Relaxed crystal structures

Sc2TaPd9 (P4/mmm), relaxed in r2SCAN:
{"group": "P4/mmm", "cell": {"a": 3.953, "c": 11.902}, "sites": [["Sc", "2g", 0, 0, 0.3377], ["Ta", "1a", 0, 0, 0], ["Pd", "1c", 0.5, 0.5, 0], ["Pd", "2e", 0, 0.5, 0.5], ["Pd", "2h", 0.5, 0.5, 0.3296], ["Pd", "4i", 0, 0.5, 0.1595]]}

BaPd2Si2 (P4/mmm), relaxed in r2SCAN:
{"group": "P4/mmm", "cell": {"a": 4.468, "c": 5.047}, "sites": [["Ba", "1a", 0, 0, 0], ["Pd", "2e", 0, 0.5, 0.5], ["Si", "2h", 0.5, 0.5, 0.2553]]}

BaLaPd4Si4 (P4/mmm), relaxed in r2SCAN:
{"group": "P4/mmm", "cell": {"a": 4.301, "c": 10.656}, "sites": [["La", "1a", 0, 0, 0], ["Ba", "1d", 0.5, 0.5, 0.5], ["Pd", "4i", 0, 0.5, 0.2344], ["Si", "2h", 0.5, 0.5, 0.115], ["Si", "2g", 0, 0, 0.3417]]}

BaLaPd4Ge2Si2 (P4/mmm), relaxed in r2SCAN:
{"group": "P4/mmm", "cell": {"a": 4.352, "c": 10.603}, "sites": [["La", "1a", 0, 0, 0], ["Ba", "1d", 0.5, 0.5, 0.5], ["Pd", "4i", 0, 0.5, 0.2302], ["Si", "2h", 0.5, 0.5, 0.1157], ["Ge", "2g", 0, 0, 0.3498]]}

BaCaPd4Si4 (P4/mmm), relaxed in r2SCAN:
{"group": "P4/mmm", "cell": {"a": 4.282, "c": 10.55}, "sites": [["Ca", "1a", 0, 0, 0], ["Ba", "1d", 0.5, 0.5, 0.5], ["Pd", "4i", 0, 0.5, 0.2283], ["Si", "2h", 0.5, 0.5, 0.1146], ["Si", "2g", 0, 0, 0.337]]}

BaSrPd4Si4 (P4/mmm), relaxed in r2SCAN:
{"group": "P4/mmm", "cell": {"a": 4.334, "c": 10.626}, "sites": [["Sr", "1a", 0, 0, 0], ["Ba", "1d", 0.5, 0.5, 0.5], ["Pd", "4i", 0, 0.5, 0.2337], ["Si", "2h", 0.5, 0.5, 0.1207], ["Si", "2g", 0, 0, 0.3378]]}

CsLaPd4Si4 (P4/mmm), relaxed in r2SCAN:
{"group": "P4/mmm", "cell": {"a": 4.297, "c": 11.97}, "sites": [["La", "1a", 0, 0, 0], ["Cs", "1d", 0.5, 0.5, 0.5], ["Pd", "4i", 0, 0.5, 0.2076], ["Si", "2h", 0.5, 0.5, 0.1025], ["Si", "2g", 0, 0, 0.2953]]}

CsThPd4Si2P2 (P4/mmm), relaxed in r2SCAN:
{"group": "P4/mmm", "cell": {"a": 4.249, "c": 11.772}, "sites": [["Th", "1a", 0, 0, 0], ["Cs", "1d", 0.5, 0.5, 0.5], ["Pd", "4i", 0, 0.5, 0.2105], ["Si", "2h", 0.5, 0.5, 0.1], ["P", "2g", 0, 0, 0.2995]]}

BaPd4Al2Si2 (P4/mmm), relaxed in r2SCAN:
{"group": "P4/mmm", "cell": {"a": 4.378, "c": 8.129}, "sites": [["Al", "1a", 0, 0, 0], ["Al", "1c", 0.5, 0.5, 0], ["Ba", "1d", 0.5, 0.5, 0.5], ["Pd", "4i", 0, 0.5, 0.1789], ["Si", "2g", 0, 0, 0.3406]]}

BaPd4AlSi2 (P4/mmm), relaxed in r2SCAN:
{"group": "P4/mmm", "cell": {"a": 4.193, "c": 8.657}, "sites": [["Al", "1c", 0.5, 0.5, 0], ["Ba", "1d", 0.5, 0.5, 0.5], ["Pd", "4i", 0, 0.5, 0.167], ["Si", "2g", 0, 0, 0.3033]]}

BaCaPd4Si4 (P4/mmm), relaxed in r2SCAN:
{"group": "P4/mmm", "cell": {"a": 4.26, "c": 32.255}, "sites": [["Ca", "1a", 0, 0, 0], ["Ca", "2h", 0.5, 0.5, 0.1498], ["Ba", "2g", 0, 0, 0.3164], ["Ba", "1d", 0.5, 0.5, 0.5], ["Pd", "4i", 0, 0.5, 0.0753], ["Pd", "4i", 0, 0.5, 0.2257], ["Pd", "4i", 0, 0.5, 0.408], ["Si", "2h", 0.5, 0.5, 0.037], ["Si", "2g", 0, 0, 0.1137], ["Si", "2g", 0, 0, 0.1879], ["Si", "2h", 0.5, 0.5, 0.2611], ["Si", "2h", 0.5, 0.5, 0.3726], ["Si", "2g", 0, 0, 0.443]]}

BaCaPd4Si4 (C2), relaxed in r2SCAN:
{"group": "C2", "cell": {"a": 10.551, "b": 6.668, "c": 7.801, "beta": 130.51}, "sites": [["Ba", "2a", 0, 0.1228, 0], ["Ca", "2b", 0, 0.8852, 0.5], ["Pd", "4c", 0.1195, 0.4117, 0.4573], ["Pd", "4c", 0.8819, 0.5991, 0.0484], ["Si", "4c", 0.1712, 0.3311, 0.8018], ["Si", "4c", 0.8224, 0.6671, 0.692]]}

BaCaPd4Si4 (P4/nmm), relaxed in r2SCAN:
{"group": "P4/nmm", "origin": 2, "cell": {"a": 4.268, "c": 21.017}, "sites": [["Pd", "2a", 0.75, 0.25, 0], ["Si", "2c", 0.25, 0.25, 0.0588], ["Ca", "2c", 0.25, 0.25, 0.8862], ["Si", "2c", 0.25, 0.25, 0.1732], ["Pd", "4f", 0.75, 0.25, 0.2299], ["Si", "2c", 0.25, 0.25, 0.7131], ["Ba", "2c", 0.25, 0.25, 0.3671], ["Pd", "2c", 0.25, 0.25, 0.5558], ["Si", "2b", 0.75, 0.25, 0.5]]}

BaPd2Si2 (P4/nmm), relaxed in r2SCAN:
{"group": "P4/nmm", "origin": 2, "cell": {"a": 4.341, "c": 11.134}, "sites": [["Pd", "2a", 0.75, 0.25, 0], ["Si", "2c", 0.25, 0.25, 0.8989], ["Ba", "2c", 0.25, 0.25, 0.2556], ["Pd", "2c", 0.25, 0.25, 0.6015], ["Si", "2b", 0.75, 0.25, 0.5]]}

BaCaPd4Si4 (Pmma), relaxed in r2SCAN:
{"group": "Pmma", "cell": {"a": 6.002, "b": 6.038, "c": 21.108}, "sites": [["Si", "4g", 0, 0.2006, 0], ["Pd", "2e", 0.25, 0, 0.9227], ["Pd", "2f", 0.25, 0.5, 0.031], ["Ba", "2e", 0.25, 0, 0.1383], ["Ba", "2f", 0.25, 0.5, 0.8692], ["Si", "2e", 0.25, 0, 0.7955], ["Si", "2f", 0.25, 0.5, 0.2211], ["Pd", "8l", -0.0061, 0.2458, 0.2703], ["Si", "2e", 0.25, 0, 0.3265], ["Si", "2f", 0.25, 0.5, 0.6719], ["Ca", "2e", 0.25, 0, 0.6133], ["Ca", "2f", 0.25, 0.5, 0.3854], ["Si", "2e", 0.25, 0, 0.4405], ["Si", "2f", 0.25, 0.5, 0.5588], ["Pd", "4h", 0, 0.2496, 0.5]]}

BaYPd4Ge2Si2 (P4/mmm), relaxed in r2SCAN:
{"group": "P4/mmm", "cell": {"a": 4.26, "c": 10.727}, "sites": [["Y", "1a", 0, 0, 0], ["Ba", "1d", 0.5, 0.5, 0.5], ["Pd", "4i", 0, 0.5, 0.2221], ["Si", "2h", 0.5, 0.5, 0.1101], ["Ge", "2g", 0, 0, 0.346]]}

RaYPd4Ge2Si2 (P4/mmm), relaxed in r2SCAN:
{"group": "P4/mmm", "cell": {"a": 4.217, "c": 11.327}, "sites": [["Y", "1a", 0, 0, 0], ["Ra", "1d", 0.5, 0.5, 0.5], ["Pd", "4i", 0, 0.5, 0.2126], ["Si", "2h", 0.5, 0.5, 0.104], ["Ge", "2g", 0, 0, 0.3326]]}

BaLaPd4GeSi3 (P4/mmm), relaxed in r2SCAN:
{"group": "P4/mmm", "cell": {"a": 6.124, "c": 10.605}, "sites": [["La", "1a", 0, 0, 0], ["La", "1c", 0.5, 0.5, 0], ["Ba", "2e", 0, 0.5, 0.5], ["Si", "4i", 0, 0.5, 0.1155], ["Pd", "8r", 0.2517, 0.2517, 0.2327], ["Ge", "2g", 0, 0, 0.3572], ["Si", "2h", 0.5, 0.5, 0.3356]]}

BaLaPd4GeSi3 (P4/mbm), relaxed in r2SCAN:
{"group": "P4/mbm", "cell": {"a": 8.715, "c": 10.486}, "sites": [["Ba", "4g", 0.2452, 0.7452, 0], ["La", "2b", 0, 0, 0.5], ["La", "2c", 0, 0.5, 0.5], ["Pd", "16l", 0.0196, 0.2411, 0.2665], ["Ge", "4f", 0, 0.5, 0.1573], ["Si", "4e", 0, 0, 0.1522], ["Si", "8k", 0.2365, 0.7365, 0.3828]]}

BaPd2GeSi (Cc), relaxed in r2SCAN:
{"group": "Cc", "cell": {"a": 10.919, "b": 6.938, "c": 7.897, "beta": 131.49}, "sites": [["Ba", "4a", 0, 0.1204, 0.25], ["Pd", "4a", 0.1176, 0.4164, 0.7039], ["Pd", "4a", 0.8825, 0.606, 0.2925], ["Si", "4a", 0.1731, 0.335, 0.0538], ["Ge", "4a", 0.8211, 0.6649, 0.9293]]}

BaLaPd4GeSi3 (P4/nmm), relaxed in r2SCAN:
{"group": "P4/nmm", "origin": 2, "cell": {"a": 4.32, "c": 21.55}, "sites": [["Pd", "2a", 0.75, 0.25, 0], ["Si", "2c", 0.25, 0.25, 0.0597], ["La", "2c", 0.25, 0.25, 0.8877], ["Si", "2c", 0.25, 0.25, 0.1717], ["Pd", "4f", 0.75, 0.25, 0.2301], ["Si", "2c", 0.25, 0.25, 0.7196], ["Ba", "2c", 0.25, 0.25, 0.3632], ["Ge", "2c", 0.25, 0.25, 0.5573], ["Pd", "2b", 0.75, 0.25, 0.5]]}

BaLaPd4GeSi3 (P4/mmm), relaxed in r2SCAN:
{"group": "P4/mmm", "cell": {"a": 4.326, "c": 42.897}, "sites": [["La", "1a", 0, 0, 0], ["Si", "2h", 0.5, 0.5, 0.0279], ["Pd", "4i", 0, 0.5, 0.0575], ["Si", "2g", 0, 0, 0.087], ["La", "2h", 0.5, 0.5, 0.1138], ["Si", "2g", 0, 0, 0.1435], ["Pd", "4i", 0, 0.5, 0.1727], ["Si", "2h", 0.5, 0.5, 0.1978], ["Ba", "2g", 0, 0, 0.2393], ["Ge", "2h", 0.5, 0.5, 0.2789], ["Pd", "4i", 0, 0.5, 0.3077], ["Ge", "2g", 0, 0, 0.3366], ["Ba", "2h", 0.5, 0.5, 0.3761], ["Si", "2g", 0, 0, 0.4164], ["Pd", "4i", 0, 0.5, 0.4421], ["Si", "2h", 0.5, 0.5, 0.4716], ["La", "1b", 0, 0, 0.5]]}

BaLaPd4GeSi3 (P21/m), relaxed in PBEsol:
{"group": "P2_1/m", "cell": {"a": 8.587, "b": 4.284, "c": 20.895, "beta": 90.74}, "sites": [["Ba", "2e", 0.1101, 0.25, 0.3669], ["Ba", "2e", 0.6595, 0.25, 0.3662], ["La", "2e", 0.1214, 0.25, 0.8859], ["La", "2e", 0.6217, 0.25, 0.884], ["Pd", "2e", 0.3758, 0.25, 0.0001], ["Pd", "2e", 0.3759, 0.25, 0.7647], ["Pd", "2e", 0.3823, 0.25, 0.2401], ["Pd", "2e", 0.3896, 0.25, 0.4918], ["Pd", "2e", 0.8274, 0.25, 0.5086], ["Pd", "2e", 0.859, 0.25, 0.7644], ["Pd", "2e", 0.8749, 0.25, 1], ["Pd", "2e", 0.8822, 0.25, 0.2294], ["Ge", "2e", 0.1108, 0.25, 0.5411], ["Ge", "2e", 0.599, 0.25, 0.5761], ["Si", "2e", 0.1162, 0.25, 0.7202], ["Si", "2e", 0.1278, 0.25, 0.0607], ["Si", "2e", 0.1356, 0.25, 0.1758], ["Si", "2e", 0.6152, 0.25, 0.7026], ["Si", "2e", 0.6263, 0.25, 0.0606], ["Si", "2e", 0.6255, 0.25, 0.1758]]}

BaLaPd4GeSi3 (P4/nmm), relaxed in PBEsol:
{"group": "P4/nmm", "origin": 2, "cell": {"a": 4.285, "c": 21.024}, "sites": [["Pd", "2a", 0.75, 0.25, 0], ["Si", "2c", 0.25, 0.25, 0.0603], ["La", "2c", 0.25, 0.25, 0.8852], ["Si", "2c", 0.25, 0.25, 0.1745], ["Pd", "4f", 0.75, 0.25, 0.2339], ["Si", "2c", 0.25, 0.25, 0.7128], ["Ba", "2c", 0.25, 0.25, 0.365], ["Ge", "2c", 0.25, 0.25, 0.5601], ["Pd", "2b", 0.75, 0.25, 0.5]]}
